Relaxed point defects in SrIn2O4 (Pnma)

Each is one defect in a periodic cell, named by the atoms that it adds and removes. Nearby atoms may have rearranged, and its site needn't be the most stable one. Unless it was free, the lattice is the bulk crystal's, which may come from another functional.

In in place of one O atom (In25O47Sr12, charge -1), loosely relaxed in r2SCAN:
84
Lattice="0 -9.8275 0 -9.8495 0 0 0 0 -11.5317" pbc="T T T"
O -3.751 -5.717 -11.322
O -3.761 -2.464 -11.316
O -3.707 -9.009 -11.204
O -0.932 -9.009 -10.706
O -0.797 -5.686 -10.691
O -0.81 -2.516 -10.69
In -7.286 -9.051 -10.436
In -9.205 -7.277 -10.298
In -5.754 -5.727 -10.333
In -5.757 -2.47 -10.321
In -9.234 -0.933 -10.28
In -9.125 -4.102 -10.242
Sr -2.417 -7.294 -9.795
Sr -2.43 -0.898 -9.79
Sr -2.569 -4.1 -9.742
In -5.003 -8.992 -9.481
O -7.75 -5.62 -9.505
O -7.746 -2.606 -9.493
O -5.096 -4.1 -9.031
O -4.775 -7.018 -8.914
O -4.806 -1.151 -8.91
O -0.275 -7.361 -8.258
O -0.219 -4.1 -8.272
O -0.301 -0.846 -8.246
O -2.957 -9.008 -7.789
O -2.824 -5.659 -7.571
O -2.833 -2.533 -7.58
Sr -7.42 -7.321 -7.486
Sr -7.423 -4.103 -7.51
Sr -7.421 -0.886 -7.485
In -0.831 -9.013 -7.014
In -0.779 -5.715 -6.972
In -4.258 -4.097 -7.036
In -0.789 -2.488 -6.967
In -4.105 -7.285 -6.93
In -4.112 -0.905 -6.932
O -5.647 -9.008 -6.694
O -5.721 -5.735 -6.561
O -5.722 -2.461 -6.561
O -8.664 -9.013 -6.064
O -8.656 -5.748 -6.007
O -8.659 -2.451 -6.005
O -1.25 -7.396 -5.537
O -1.183 -4.101 -5.49
O -1.253 -0.799 -5.532
O -4.139 -4.095 -4.879
O -4.134 -7.386 -4.841
O -4.136 -0.806 -4.843
In -9.101 -7.376 -4.565
In -9.102 -0.817 -4.564
In -5.619 -9.01 -4.516
In -9.066 -4.098 -4.541
In -5.636 -5.718 -4.443
In -5.638 -2.472 -4.441
Sr -2.43 -5.73 -4.002
Sr -2.43 -2.463 -3.999
Sr -2.424 -9.01 -3.942
O -6.994 -7.383 -3.906
O -6.997 -0.807 -3.903
O -7.002 -4.094 -3.829
O -9.687 -9.008 -3.316
O -9.685 -5.729 -3.311
O -9.692 -2.465 -3.315
O -4.756 -9.009 -2.504
O -4.746 -5.73 -2.506
O -4.755 -2.447 -2.497
O -2.076 -4.093 -1.959
Sr -7.403 -9.001 -1.943
O -2.13 -7.369 -1.932
O -2.132 -0.822 -1.931
Sr -7.393 -5.721 -1.779
Sr -7.395 -2.456 -1.775
In -0.746 -9.012 -1.278
In -0.744 -5.725 -1.325
In -0.742 -2.464 -1.325
In -4.21 -7.386 -1.189
In -4.165 -4.092 -1.239
In -4.212 -0.794 -1.182
O -9.179 -7.336 -1.033
O -9.179 -0.855 -1.043
O -9.092 -4.094 -0.88
O -6.206 -7.331 -0.339
O -6.154 -4.09 -0.267
O -6.218 -0.837 -0.318

In in place of one O atom (In25O47Sr12, charge +2, atomic moments summing to 0.8 μB), loosely relaxed in r2SCAN:
84
Lattice="0 -9.8275 0 -9.8495 0 0 0 0 -11.5317" pbc="T T T"
O -3.686 -9.007 -11.264
O -3.699 -5.713 -11.24
O -3.699 -2.479 -11.235
O -0.793 -5.736 -10.652
O -0.791 -2.451 -10.651
O -0.8 -9.009 -10.65
In -5.693 -9.01 -10.272
In -9.177 -7.368 -10.278
In -5.7 -5.721 -10.28
In -5.703 -2.469 -10.276
In -9.173 -0.82 -10.276
In -9.146 -4.094 -10.244
O -7.805 -9.007 -9.658
Sr -2.503 -7.363 -9.697
Sr -2.495 -4.094 -9.735
Sr -2.498 -0.826 -9.692
O -7.797 -5.735 -9.641
O -7.797 -2.454 -9.635
O -5.107 -7.353 -9.019
O -5.155 -4.095 -8.965
O -5.105 -0.836 -9.017
O -0.174 -7.364 -8.275
O -0.185 -4.093 -8.278
O -0.172 -0.822 -8.274
Sr -7.442 -7.293 -7.682
Sr -7.442 -0.893 -7.672
O -2.869 -9.009 -7.622
O -2.875 -5.742 -7.638
O -2.874 -2.447 -7.637
Sr -7.408 -4.094 -7.488
In -0.747 -9.007 -7.069
In -4.221 -7.379 -6.988
In -0.779 -5.705 -7.005
In -4.213 -4.096 -7.011
In -0.778 -2.479 -7.002
In -4.222 -0.812 -6.99
O -5.754 -9.009 -6.832
O -5.688 -5.781 -6.564
O -5.686 -2.413 -6.566
O -8.533 -9.004 -5.969
O -8.644 -5.726 -6.012
O -8.639 -2.461 -6.009
O -1.135 -7.366 -5.593
O -1.127 -0.818 -5.589
O -1.18 -4.093 -5.533
In -6.685 -8.979 -5.008
O -4.136 -4.099 -4.865
O -4.072 -7.45 -4.797
O -4.056 -0.768 -4.799
In -9.138 -7.248 -4.496
In -9.035 -4.095 -4.538
In -9.124 -0.934 -4.497
In -5.601 -5.735 -4.434
In -5.604 -2.468 -4.439
Sr -2.034 -9.005 -4.153
Sr -2.409 -5.717 -3.989
Sr -2.399 -2.48 -3.985
O -7.102 -7.227 -3.798
O -6.956 -4.096 -3.803
O -7.077 -0.94 -3.802
In -4.731 -9.064 -3.358
O -9.578 -9.008 -3.277
O -9.716 -5.674 -3.24
O -9.696 -2.51 -3.238
O -4.689 -5.769 -2.467
O -4.695 -2.424 -2.466
O -2.03 -7.381 -1.938
O -2.065 -4.094 -1.893
O -2.021 -0.816 -1.931
Sr -7.439 -9.005 -1.658
Sr -7.332 -5.718 -1.709
Sr -7.328 -2.467 -1.711
In -0.729 -9.01 -1.253
In -0.704 -5.711 -1.255
In -0.696 -2.477 -1.254
In -4.124 -4.097 -1.207
In -4.04 -7.311 -1.095
In -4.034 -0.886 -1.082
O -9.086 -7.367 -0.875
O -9.08 -0.818 -0.873
O -9.057 -4.095 -0.843
O -6.064 -7.393 -0.251
O -6.084 -4.095 -0.212
O -6.066 -0.8 -0.245

In in place of one O atom (In25O47Sr12, charge +4, atomic moments summing to 0.8 μB), loosely relaxed in r2SCAN:
84
Lattice="0 -9.8275 0 -9.8495 0 0 0 0 -11.5317" pbc="T T T"
O -3.656 -8.951 -11.276
O -3.699 -5.701 -11.258
O -3.68 -2.58 -11.135
O -0.81 -9.002 -10.659
O -0.801 -5.715 -10.657
O -0.796 -2.422 -10.661
In -5.7 -8.989 -10.299
In -9.199 -7.35 -10.282
In -5.7 -5.717 -10.303
In -9.155 -4.075 -10.251
In -9.171 -0.798 -10.283
In -5.722 -2.501 -10.245
O -7.8 -8.992 -9.707
Sr -2.495 -7.35 -9.709
O -7.798 -5.726 -9.684
Sr -2.462 -4.116 -9.695
O -7.796 -2.428 -9.659
Sr -2.405 -0.817 -9.564
O -5.103 -7.348 -9.056
O -5.065 -0.832 -9.103
O -5.171 -4.127 -8.969
O -0.166 -7.358 -8.259
O -0.161 -4.071 -8.256
O -0.153 -0.795 -8.246
Sr -7.463 -7.298 -7.706
O -2.87 -9.015 -7.598
O -2.868 -5.757 -7.621
O -2.861 -2.457 -7.611
Sr -7.465 -0.858 -7.644
Sr -7.434 -4.107 -7.51
In -4.242 -0.839 -7.069
In -0.74 -8.979 -7.02
In -4.23 -7.381 -7.047
In -0.765 -5.701 -6.985
In -4.21 -4.13 -7.043
In -0.746 -2.453 -6.969
O -5.736 -9.047 -6.914
O -5.7 -2.45 -6.672
O -5.706 -5.802 -6.559
O -8.639 -5.726 -5.972
O -8.43 -8.951 -5.882
O -8.587 -2.41 -5.944
O -1.182 -7.359 -5.563
O -1.125 -0.773 -5.558
O -1.167 -4.078 -5.522
In -6.383 -8.717 -5.034
O -4.142 -4.128 -4.889
O -4.125 -0.891 -4.876
O -4.383 -7.623 -4.818
In -5.67 -2.623 -4.596
In -9.141 -7.27 -4.476
In -9.048 -4.075 -4.522
In -9.08 -0.813 -4.506
In -5.618 -5.757 -4.42
Sr -2.272 -8.959 -4.172
Sr -2.425 -5.724 -4.004
Sr -2.351 -2.486 -4.029
O -6.961 -4.095 -3.783
O -6.839 -0.699 -3.825
O -7.077 -7.285 -3.702
O -9.658 -8.988 -3.261
O -9.728 -5.663 -3.236
O -9.598 -2.425 -3.236
In -4.895 -0.24 -3.079
O -4.665 -5.736 -2.493
O -4.7 -2.305 -2.506
O -2.102 -7.387 -1.982
O -2.093 -0.792 -1.955
O -2.073 -4.044 -1.931
Sr -7.36 -5.688 -1.695
Sr -7.338 -2.442 -1.702
Sr -7.512 -8.925 -1.639
In -0.767 -8.983 -1.27
In -0.731 -5.687 -1.259
In -0.667 -2.457 -1.271
In -4.11 -4.097 -1.206
In -4.055 -7.273 -1.123
O -9.137 -7.331 -0.881
O -9.067 -4.068 -0.853
O -9.09 -0.793 -0.884
In -3.846 -0.942 -0.769
O -5.973 -0.755 -0.351
O -6.046 -7.391 -0.306
O -6.066 -4.058 -0.249

In in place of one Sr atom (In25O48Sr11, charge +1), loosely relaxed in r2SCAN:
84
Lattice="0 -9.8275 0 -9.8495 0 0 0 0 -11.5317" pbc="T T T"
O -3.719 -9.011 -11.31
O -3.721 -5.746 -11.312
O -3.722 -2.449 -11.311
O -0.804 -9.011 -10.682
O -0.801 -5.746 -10.69
O -0.801 -2.449 -10.691
In -5.719 -9.01 -10.314
In -5.718 -5.739 -10.313
In -9.16 -4.096 -10.26
In -5.719 -2.455 -10.313
In -9.174 -7.374 -10.248
In -9.174 -0.819 -10.248
Sr -2.527 -7.376 -9.768
Sr -2.518 -4.096 -9.785
Sr -2.526 -0.819 -9.769
O -7.82 -9.011 -9.615
O -7.813 -5.739 -9.611
O -7.812 -2.454 -9.61
O -5.143 -7.372 -9.027
O -5.145 -4.098 -9.011
O -5.144 -0.821 -9.027
O -0.22 -4.096 -8.287
O -0.238 -7.37 -8.247
O -0.238 -0.822 -8.248
O -2.884 -9.01 -7.715
O -2.881 -5.741 -7.664
O -2.881 -2.452 -7.664
Sr -7.441 -7.38 -7.527
Sr -7.441 -4.097 -7.522
Sr -7.441 -0.814 -7.527
In -0.815 -9.011 -6.973
In -4.223 -7.391 -7.045
In -0.805 -5.725 -6.999
In -4.233 -4.097 -7.038
In -0.806 -2.466 -6.997
In -4.222 -0.801 -7.046
O -5.712 -9.011 -6.619
O -5.697 -5.77 -6.584
O -5.696 -2.424 -6.584
O -8.662 -9.011 -6
O -8.695 -5.757 -6.006
O -8.694 -2.437 -6.006
O -1.193 -4.097 -5.536
O -1.265 -7.495 -5.408
O -1.265 -0.703 -5.412
O -4.019 -7.479 -4.881
O -4.137 -4.098 -4.901
O -4.019 -0.715 -4.881
In -5.603 -9.011 -4.483
In -9.063 -7.386 -4.528
In -5.608 -5.732 -4.46
In -9.055 -4.097 -4.54
In -5.606 -2.46 -4.46
In -9.063 -0.808 -4.528
In -2.438 -9.008 -4.046
Sr -2.404 -5.733 -4.003
Sr -2.404 -2.46 -4.001
O -6.95 -7.383 -3.835
O -6.97 -4.097 -3.849
O -6.95 -0.811 -3.835
O -9.705 -9.012 -3.28
O -9.629 -5.736 -3.267
O -9.627 -2.458 -3.265
O -4.554 -9.011 -2.583
O -4.7 -5.738 -2.517
O -4.695 -2.457 -2.518
O -2.06 -7.443 -2.08
O -2.059 -0.756 -2.072
O -2.031 -4.099 -1.919
Sr -7.332 -5.734 -1.754
Sr -7.332 -2.46 -1.753
Sr -7.347 -9.011 -1.745
In -0.713 -9.012 -1.3
In -0.678 -5.735 -1.301
In -0.679 -2.458 -1.3
In -4.113 -7.381 -1.247
In -4.123 -4.098 -1.229
In -4.114 -0.814 -1.247
O -9.075 -7.378 -0.874
O -9.053 -4.097 -0.868
O -9.073 -0.815 -0.873
O -6.108 -7.385 -0.265
O -6.108 -0.809 -0.264
O -6.107 -4.098 -0.241

In in place of one Sr atom (In25O48Sr11, charge -1), loosely relaxed in r2SCAN:
84
Lattice="0 -9.8275 0 -9.8495 0 0 0 0 -11.5317" pbc="T T T"
O -3.751 -9.008 -11.294
O -3.75 -5.725 -11.291
O -3.751 -2.465 -11.29
O -0.798 -9.008 -10.722
O -0.792 -5.714 -10.66
O -0.79 -2.475 -10.659
In -5.733 -9.009 -10.325
In -9.17 -7.377 -10.277
In -5.733 -5.73 -10.319
In -5.733 -2.459 -10.318
In -9.169 -0.812 -10.277
In -9.158 -4.095 -10.249
Sr -2.518 -7.37 -9.815
Sr -2.527 -4.094 -9.784
Sr -2.517 -0.82 -9.817
O -7.817 -9.009 -9.615
O -7.816 -5.734 -9.607
O -7.816 -2.456 -9.608
O -5.155 -7.372 -9.04
O -5.158 -4.095 -9.034
O -5.155 -0.817 -9.04
O -0.224 -7.368 -8.3
O -0.216 -4.096 -8.278
O -0.223 -0.821 -8.302
O -2.888 -9.008 -7.747
O -2.89 -5.731 -7.723
O -2.89 -2.458 -7.723
Sr -7.448 -7.372 -7.538
Sr -7.445 -4.094 -7.536
Sr -7.448 -0.818 -7.538
In -4.24 -7.374 -7.078
In -4.234 -4.094 -7.06
In -4.239 -0.813 -7.078
In -0.803 -9.009 -7.024
In -0.803 -5.726 -7.01
In -0.804 -2.464 -7.012
O -5.724 -5.725 -6.651
O -5.721 -2.462 -6.651
O -5.722 -9.008 -6.635
O -8.664 -9.009 -6.04
O -8.661 -5.732 -6.024
O -8.66 -2.458 -6.024
O -1.188 -7.375 -5.566
O -1.188 -0.816 -5.568
O -1.208 -4.096 -5.531
O -4.141 -7.363 -4.944
O -4.126 -4.095 -4.917
O -4.137 -0.823 -4.943
In -9.055 -7.377 -4.552
In -9.069 -4.095 -4.554
In -9.055 -0.812 -4.553
In -5.582 -9.008 -4.474
In -5.616 -5.725 -4.504
In -5.616 -2.463 -4.504
In -2.402 -9.01 -4.167
Sr -2.404 -5.791 -3.982
Sr -2.404 -2.398 -3.982
O -6.96 -7.352 -3.88
O -6.974 -4.094 -3.859
O -6.96 -0.836 -3.88
O -9.636 -5.732 -3.271
O -9.637 -2.455 -3.272
O -9.474 -9.008 -3.236
O -4.714 -5.729 -2.52
O -4.713 -2.458 -2.52
O -4.867 -9.008 -2.445
O -2.042 -4.094 -1.929
Sr -7.349 -9.008 -1.762
O -2.043 -7.299 -1.818
Sr -7.333 -5.74 -1.781
Sr -7.332 -2.45 -1.78
O -2.042 -0.891 -1.806
In -0.742 -9.009 -1.378
In -4.136 -7.38 -1.252
In -0.679 -5.716 -1.273
In -0.678 -2.472 -1.272
In -4.136 -0.808 -1.251
In -4.129 -4.094 -1.236
O -9.057 -7.359 -0.872
O -9.041 -4.095 -0.864
O -9.055 -0.83 -0.873
O -6.13 -4.095 -0.26
O -6.13 -7.356 -0.24
O -6.13 -0.833 -0.24
